Relaxed structures: Hf2FeSi2

In Hf2FeSi2, one Si atom in 12 (next to 1 Fe, 7 Hf and 1 Si) was replaced by Al or As. All runs used one cell of 30 atoms, in which the atoms and the lattice relaxed.

Al substituting for Si (next to 1 Fe, 7 Hf and 1 Si) in Hf2FeSi2 (C2/m), 1 in 12, relaxed in r2SCAN:
30
Lattice="4.8703 -5.8324 -0.0056 -4.8703 -5.8324 0.0056 4.4767 0 -8.2314" pbc="T T T"
Si 5.595 -9.725 -7.64
Si 5.597 -5.832 -7.646
Si 5.595 -1.94 -7.64
Fe 6.6 -7.781 -7.209
Fe 1.735 -5.832 -7.227
Fe 6.6 -3.884 -7.209
Hf 3.705 -7.775 -6.81
Hf -1.159 -5.832 -6.795
Hf 3.705 -3.889 -6.81
Si 2.914 -9.722 -5.153
Si 2.914 -5.832 -5.153
Si 2.914 -1.942 -5.153
Hf 0.868 -7.8 -4.956
Hf 0.868 -3.865 -4.956
Hf 5.744 -5.832 -4.948
Hf 3.619 -7.807 -3.303
Hf -1.304 -5.832 -3.289
Hf 3.619 -3.857 -3.303
Si 1.561 -9.718 -3.085
Al 1.567 -5.832 -3.073
Si 1.561 -1.946 -3.085
Hf 0.772 -7.805 -1.401
Hf 5.625 -5.832 -1.44
Hf 0.772 -3.86 -1.401
Fe -2.129 -7.769 -1.014
Fe 2.776 -5.832 -0.965
Fe -2.129 -3.896 -1.014
Si -1.126 -9.713 -0.594
Si -1.103 -5.832 -0.602
Si -1.126 -1.952 -0.594

Al substituting for Si (next to 1 Fe, 7 Hf and 1 Si) in Hf2FeSi2 (C2/m), 1 in 12, relaxed in PBEsol:
30
Lattice="4.8532 -5.8002 -0.0023 -4.8532 -5.8002 0.0023 4.4555 0 -8.1949" pbc="T T T"
Si 5.566 -9.672 -7.608
Si 5.568 -5.8 -7.61
Si 5.566 -1.929 -7.608
Fe 6.577 -7.738 -7.165
Fe 1.729 -5.8 -7.189
Fe 6.577 -3.862 -7.165
Hf 3.692 -7.733 -6.777
Hf -1.153 -5.8 -6.764
Hf 3.692 -3.868 -6.777
Si 2.906 -9.669 -5.128
Si 2.905 -5.8 -5.129
Si 2.906 -1.931 -5.128
Hf 0.862 -7.759 -4.942
Hf 5.721 -5.8 -4.928
Hf 0.862 -3.842 -4.942
Hf 3.605 -7.764 -3.283
Hf -1.304 -5.8 -3.271
Hf 3.605 -3.836 -3.283
Si 1.548 -9.664 -3.074
Al 1.551 -5.8 -3.061
Si 1.548 -1.937 -3.074
Hf 0.764 -7.763 -1.395
Hf 5.596 -5.8 -1.436
Hf 0.764 -3.837 -1.395
Fe -2.127 -7.724 -1.022
Fe 2.762 -5.8 -0.967
Fe -2.127 -3.876 -1.022
Si -1.118 -9.658 -0.592
Si -1.093 -5.8 -0.599
Si -1.118 -1.943 -0.592

As substituting for Si (next to 1 Fe, 7 Hf and 1 Si) in Hf2FeSi2 (C2/m), 1 in 12, relaxed in r2SCAN:
30
Lattice="4.8583 -5.824 -0.0069 -4.8583 -5.824 0.0069 4.4678 0 -8.2157" pbc="T T T"
Si 5.579 -9.713 -7.623
Si 5.577 -5.824 -7.613
Si 5.579 -1.935 -7.623
Fe 6.592 -7.769 -7.206
Fe 1.733 -5.824 -7.191
Fe 6.592 -3.879 -7.206
Hf 3.699 -7.788 -6.794
Hf 8.55 -5.824 -6.799
Hf 3.699 -3.86 -6.794
Si 2.957 -5.824 -5.191
Si 2.918 -9.713 -5.133
Si 2.918 -1.935 -5.133
Hf 0.876 -7.785 -4.943
Hf 5.73 -5.824 -4.929
Hf 0.876 -3.863 -4.943
Hf 3.607 -7.761 -3.295
Hf -1.287 -5.824 -3.273
Hf 3.607 -3.887 -3.295
Si 1.557 -9.701 -3.078
As 1.5 -5.824 -3.069
Si 1.557 -1.947 -3.078
Hf 0.764 -7.793 -1.4
Hf 5.631 -5.824 -1.432
Hf 0.764 -3.855 -1.4
Fe -2.122 -7.765 -1.012
Fe 2.74 -5.824 -1.005
Fe -2.122 -3.883 -1.012
Si -1.111 -9.709 -0.596
Si -1.113 -5.824 -0.583
Si -1.111 -1.939 -0.596

As substituting for Si (next to 1 Fe, 7 Hf and 1 Si) in Hf2FeSi2 (C2/m), 1 in 12, relaxed in PBEsol:
30
Lattice="4.8403 -5.7925 -0.0024 -4.8403 -5.7925 0.0024 4.4437 0 -8.1769" pbc="T T T"
Si 5.547 -9.66 -7.587
Si 5.544 -5.793 -7.576
Si 5.547 -1.925 -7.587
Fe 6.564 -7.726 -7.159
Fe 6.564 -3.859 -7.159
Fe 1.723 -5.793 -7.148
Hf 3.684 -7.745 -6.76
Hf -1.164 -5.793 -6.758
Hf 3.684 -3.84 -6.76
Si 2.947 -5.793 -5.16
Si 2.907 -9.66 -5.108
Si 2.907 -1.925 -5.108
Hf 0.87 -7.739 -4.924
Hf 5.706 -5.793 -4.906
Hf 0.87 -3.846 -4.924
Hf 3.587 -7.719 -3.273
Hf -1.284 -5.793 -3.255
Hf 3.587 -3.866 -3.273
Si 1.542 -9.649 -3.065
As 1.491 -5.793 -3.06
Si 1.542 -1.936 -3.065
Hf 0.756 -7.745 -1.398
Hf 5.605 -5.793 -1.422
Hf 0.756 -3.84 -1.398
Fe -2.119 -7.723 -1.02
Fe 2.722 -5.793 -1.011
Fe -2.119 -3.862 -1.02
Si -1.103 -9.657 -0.594
Si -1.107 -5.793 -0.581
Si -1.103 -1.928 -0.594
